Relaxed surfaces of CdO (P63mc)

Miller indices refer to the conventional cell with roughly a = 3.6 Å, c = 5.8 Å. A slab's termination, or an adsorbate's site, needn't be the most stable one. Unless it was free, the lattice is the bulk crystal's, which may come from another functional.

A (10-10) slab (12 Cd and 12 O atoms), relaxed in r2SCAN:
24
Lattice="3.6526 5.6247 0 -3.6526 5.6247 0 0 0 21.761" pbc="T T F"
O 1.916 7.262 7.366
O 1.782 2.805 7.482
Cd 1.851 5.137 7.527
Cd -1.952 6.293 7.65
Cd 0.244 8.27 8.218
O 0.263 10.474 8.224
Cd -0.312 2.92 8.273
O -0.226 5.124 8.257
O 0.015 2.074 10.313
Cd 0.047 11.106 10.344
Cd -0.02 5.597 10.435
O 0.017 7.802 10.41
Cd -1.85 8.397 11.349
O 1.84 4.979 11.366
Cd 1.878 8.301 11.433
O -1.81 4.893 11.458
Cd -2.133 5.713 13.51
O -2.051 7.916 13.522
Cd 2.074 5.466 13.554
O 2.087 7.67 13.55
Cd -0.111 3.471 14.136
O -0.038 5.611 14.29
Cd 0.024 7.945 14.255
O 0.081 10.071 14.412

A (10-10) slab with H2O added as an adsorbate (12 Cd, 2 H and 13 O atoms), relaxed in r2SCAN with the first 8 atoms held:
27
Lattice="3.6526 5.6247 0 -3.6526 5.6247 0 0 0 21.761" pbc="T T F"
O 1.824 7.308 6.001
O -1.828 8.377 6.166
Cd 1.826 5.181 6.289
Cd -1.828 6.249 6.424
Cd -0.265 2.79 6.898
Cd 0.252 8.382 6.929
O 0.222 10.587 7.016
O -0.21 4.99 7.058
O -0.042 2.16 9.043
Cd -3.593 5.588 9.125
O 0.061 7.776 9.101
Cd -0.042 5.577 9.185
Cd -1.822 8.439 9.981
O 1.854 5.039 10.132
O -1.839 4.835 10.175
Cd 1.861 8.264 10.301
O -1.995 7.736 12.007
Cd -1.942 5.55 12.221
Cd 1.829 5.588 12.25
O 1.882 7.8 12.521
O -0.062 5.278 13.246
O -0.053 10.238 13.231
Cd 0.143 3.064 13.323
Cd -0.187 7.861 13.336
H -0.118 10.467 14.166
O -1.841 8.274 14.767
H -1.978 7.713 15.535

A (10-10) slab with H2O added as an adsorbate (12 Cd, 2 H and 13 O atoms), relaxed in r2SCAN with the first 8 atoms held:
27
Lattice="3.6526 5.6247 0 -3.6526 5.6247 0 0 0 21.761" pbc="T T F"
O 1.824 7.308 6.001
O -1.828 8.377 6.166
Cd 1.826 5.181 6.289
Cd -1.828 6.249 6.424
Cd -0.265 2.79 6.898
Cd 0.252 8.382 6.929
O 0.222 10.587 7.016
O -0.21 4.99 7.058
O -0.02 2.161 9.071
O 0.007 7.768 9.072
Cd 0.019 11.203 9.143
Cd -0.007 5.564 9.179
O 1.836 4.956 10.142
Cd -1.818 8.372 10.085
O -1.828 4.944 10.195
Cd 1.807 8.364 10.152
O -1.797 7.794 12.237
Cd -1.849 5.589 12.3
Cd 1.882 5.554 12.282
O 1.8 7.762 12.284
Cd 0 2.867 13.003
O 0.013 4.969 13.295
O 0.015 10.584 13.288
Cd 0.002 8.486 13.354
H 0.02 5.929 14.269
O 0.035 6.837 14.877
H -0.698 6.775 15.495

A (10-10) slab with H2O added as an adsorbate (12 Cd, 2 H and 13 O atoms), relaxed in r2SCAN with the first 8 atoms held:
27
Lattice="3.6526 5.6247 0 -3.6526 5.6247 0 0 0 21.761" pbc="T T F"
O 1.824 7.308 6.001
O -1.828 8.377 6.166
Cd 1.826 5.181 6.289
Cd -1.828 6.249 6.424
Cd -0.265 2.79 6.898
Cd 0.252 8.382 6.929
O 0.222 10.587 7.016
O -0.21 4.99 7.058
O -0.023 2.157 9.075
O 0.015 7.781 9.073
Cd 0.022 11.199 9.145
Cd -0.01 5.578 9.169
O 1.828 4.955 10.132
Cd -1.817 8.369 10.089
O -1.819 4.945 10.195
Cd 1.811 8.364 10.176
O -1.753 7.762 12.217
Cd -1.845 5.556 12.304
Cd 1.868 5.558 12.254
O 1.784 7.768 12.309
Cd 0.036 2.62 13.06
O -0.004 10.572 13.243
O 0.025 4.796 13.27
Cd -0.009 8.479 13.504
H -0.009 5.45 14.05
O -0.203 6.805 14.798
H 0.237 6.874 15.649

A (10-10) slab with H2O added as an adsorbate (12 Cd, 2 H and 13 O atoms), relaxed in r2SCAN with the first 8 atoms held:
27
Lattice="3.6526 5.6247 0 -3.6526 5.6247 0 0 0 21.761" pbc="T T F"
O 1.824 7.308 6.001
O -1.828 8.377 6.166
Cd 1.826 5.181 6.289
Cd -1.828 6.249 6.424
Cd -0.265 2.79 6.898
Cd 0.252 8.382 6.929
O 0.222 10.587 7.016
O -0.21 4.99 7.058
O -0.058 2.163 9.048
Cd -3.619 5.582 9.137
O 0.052 7.76 9.089
Cd -0.047 5.552 9.199
Cd -1.831 8.409 9.973
O -1.859 4.857 10.185
O 1.844 5.014 10.152
Cd 1.838 8.276 10.272
O -1.965 7.705 12.011
Cd -1.897 5.513 12.264
Cd 1.804 5.614 12.255
O 1.87 7.839 12.495
Cd 0.168 3.016 13.321
O -0.035 5.204 13.282
Cd -0.175 7.949 13.308
O -0.072 10.326 13.263
H -0.146 10.542 14.2
O -1.797 8.262 14.781
H -1.889 7.605 15.476

A (10-10) slab with NH3 added as an adsorbate (12 Cd, 3 H, 1 N and 12 O atoms), relaxed in r2SCAN with the first 8 atoms held:
28
Lattice="3.6526 5.6247 0 -3.6526 5.6247 0 0 0 21.761" pbc="T T F"
O 1.824 7.308 6.001
O -1.828 8.377 6.166
Cd 1.826 5.181 6.289
Cd -1.828 6.249 6.424
Cd -0.265 2.79 6.898
Cd 0.252 8.382 6.929
O 0.222 10.587 7.016
O -0.21 4.99 7.058
O -0.024 2.168 9.076
O 0.003 7.748 9.057
Cd 0.012 11.209 9.149
Cd -0.011 5.544 9.183
O 1.836 4.943 10.145
Cd -1.812 8.358 10.086
Cd 1.792 8.361 10.144
O -1.838 4.942 10.201
O -1.75 7.774 12.232
Cd -1.789 5.56 12.321
Cd 1.809 5.552 12.288
O 1.745 7.768 12.276
Cd 0.001 2.783 12.94
O 0.016 4.867 13.323
Cd -0.015 8.599 13.342
O -0.001 10.711 13.29
H 0.012 6.111 14.494
N -0.015 7.02 15.025
H -0.837 7.009 15.619
H 0.795 7.052 15.633

A (10-10) slab with NH3 added as an adsorbate (12 Cd, 3 H, 1 N and 12 O atoms), relaxed in r2SCAN with the first 8 atoms held:
28
Lattice="3.6526 5.6247 0 -3.6526 5.6247 0 0 0 21.761" pbc="T T F"
O 1.824 7.308 6.001
O -1.828 8.377 6.166
Cd 1.826 5.181 6.289
Cd -1.828 6.249 6.424
Cd -0.265 2.79 6.898
Cd 0.252 8.382 6.929
O 0.222 10.587 7.016
O -0.21 4.99 7.058
O 0.007 2.105 9.021
O 0.029 7.817 9.114
Cd 0.001 5.613 9.177
Cd 0.038 11.147 9.151
O 1.837 4.955 10.128
Cd -1.859 8.373 10.081
Cd -1.753 2.732 10.15
O -1.803 4.938 10.205
O -1.885 7.807 12.236
Cd 1.846 5.542 12.275
Cd -1.804 5.59 12.314
O 1.903 7.752 12.275
Cd 0.013 8.468 12.926
O 0.022 5.038 13.29
O 0.016 10.548 13.299
Cd 0.006 2.928 13.373
H 0.003 0.445 14.488
N -0.016 1.352 15.042
H -0.85 1.346 15.619
H 0.78 1.357 15.67

A (10-10) slab with NH3 added as an adsorbate (12 Cd, 3 H, 1 N and 12 O atoms), relaxed in r2SCAN with the first 8 atoms held:
28
Lattice="3.6526 5.6247 0 -3.6526 5.6247 0 0 0 21.761" pbc="T T F"
O 1.824 7.308 6.001
O -1.828 8.377 6.166
Cd 1.826 5.181 6.289
Cd -1.828 6.249 6.424
Cd -0.265 2.79 6.898
Cd 0.252 8.382 6.929
O 0.222 10.587 7.016
O -0.21 4.99 7.058
O 0.001 2.112 9.003
O 0.045 7.795 9.12
Cd 0.052 11.16 9.135
Cd -0.032 5.591 9.209
Cd -1.847 8.381 10.043
O 1.844 4.97 10.118
Cd -1.752 2.717 10.167
O -1.833 4.92 10.246
Cd 2.031 5.562 12.243
O -2.06 7.795 12.152
O 2.071 7.78 12.318
Cd -2.138 5.579 12.351
Cd -0.021 7.948 12.91
Cd 0.027 3.378 13.084
O -0.05 5.625 13.056
O -0.085 10.093 13.316
H 2.198 4.047 14.616
N 1.315 3.727 15.054
H 0.929 4.511 15.568
H 1.531 2.989 15.714

A (10-10) slab with NH3 added as an adsorbate (12 Cd, 3 H, 1 N and 12 O atoms), relaxed in r2SCAN with the first 8 atoms held:
28
Lattice="3.6526 5.6247 0 -3.6526 5.6247 0 0 0 21.761" pbc="T T F"
O 1.824 7.308 6.001
O -1.828 8.377 6.166
Cd 1.826 5.181 6.289
Cd -1.828 6.249 6.424
Cd -0.265 2.79 6.898
Cd 0.252 8.382 6.929
O 0.222 10.587 7.016
O -0.21 4.99 7.058
O -0.05 2.163 9.052
Cd -3.603 5.589 9.13
O 0.05 7.779 9.095
Cd -0.041 5.579 9.178
Cd 1.823 2.819 9.988
O 1.846 5.047 10.148
O -1.841 4.835 10.161
Cd 1.844 8.265 10.297
O -1.932 7.737 12.015
Cd -1.841 5.551 12.205
Cd 1.773 5.59 12.267
O 1.831 7.811 12.523
O -0.047 5.125 13.297
O -0.03 10.388 13.272
Cd 0.134 2.936 13.373
Cd -0.179 8.023 13.389
H -0.009 10.724 14.176
N -1.856 8.101 14.874
H -1.941 7.232 15.396
H 1.879 3.2 15.585

A (10-10) slab with NH3 added as an adsorbate (12 Cd, 3 H, 1 N and 12 O atoms), relaxed in r2SCAN with the first 8 atoms held:
28
Lattice="3.6526 5.6247 0 -3.6526 5.6247 0 0 0 21.761" pbc="T T F"
O 1.824 7.308 6.001
O -1.828 8.377 6.166
Cd 1.826 5.181 6.289
Cd -1.828 6.249 6.424
Cd -0.265 2.79 6.898
Cd 0.252 8.382 6.929
O 0.222 10.587 7.016
O -0.21 4.99 7.058
O -0.057 2.16 9.052
Cd -3.617 5.579 9.144
O 0.048 7.76 9.082
Cd -0.044 5.554 9.192
Cd -1.831 8.42 9.968
O -1.852 4.843 10.177
O 1.842 5.028 10.168
Cd 1.832 8.261 10.272
O -1.891 7.707 12.002
Cd -1.796 5.52 12.244
Cd 1.74 5.588 12.283
O 1.825 7.82 12.497
O -0.029 5.03 13.337
O -0.035 10.458 13.288
Cd 0.155 2.853 13.351
Cd -0.166 8.092 13.362
H -0.034 10.773 14.198
N -1.831 8.041 14.863
H -1.843 7.146 15.343
H 1.854 3.116 15.599

A (10-10) slab (12 Cd and 12 O atoms), relaxed in r2SCAN with the first 8 atoms held:
24
Lattice="3.6526 5.6247 0 -3.6526 5.6247 0 0 0 21.761" pbc="T T F"
O 1.824 7.308 6.001
O -1.828 8.377 6.166
Cd 1.826 5.181 6.289
Cd -1.828 6.249 6.424
Cd -0.265 2.79 6.898
Cd 0.252 8.382 6.929
O 0.222 10.587 7.016
O -0.21 4.99 7.058
O -0.013 2.124 9.026
O 0.011 7.762 9.085
Cd -0.016 5.549 9.22
Cd 0.015 11.161 9.153
Cd -1.842 8.364 10.037
Cd 1.84 8.346 10.106
O -1.839 4.934 10.231
O 1.838 4.952 10.172
O -2.04 7.806 12.196
O 2.046 7.775 12.243
Cd 2.082 5.572 12.332
Cd -2.096 5.608 12.359
Cd -0.006 3.444 12.823
Cd -0.003 7.994 12.964
O -0.002 5.568 13.088
O -0.002 10.12 13.255
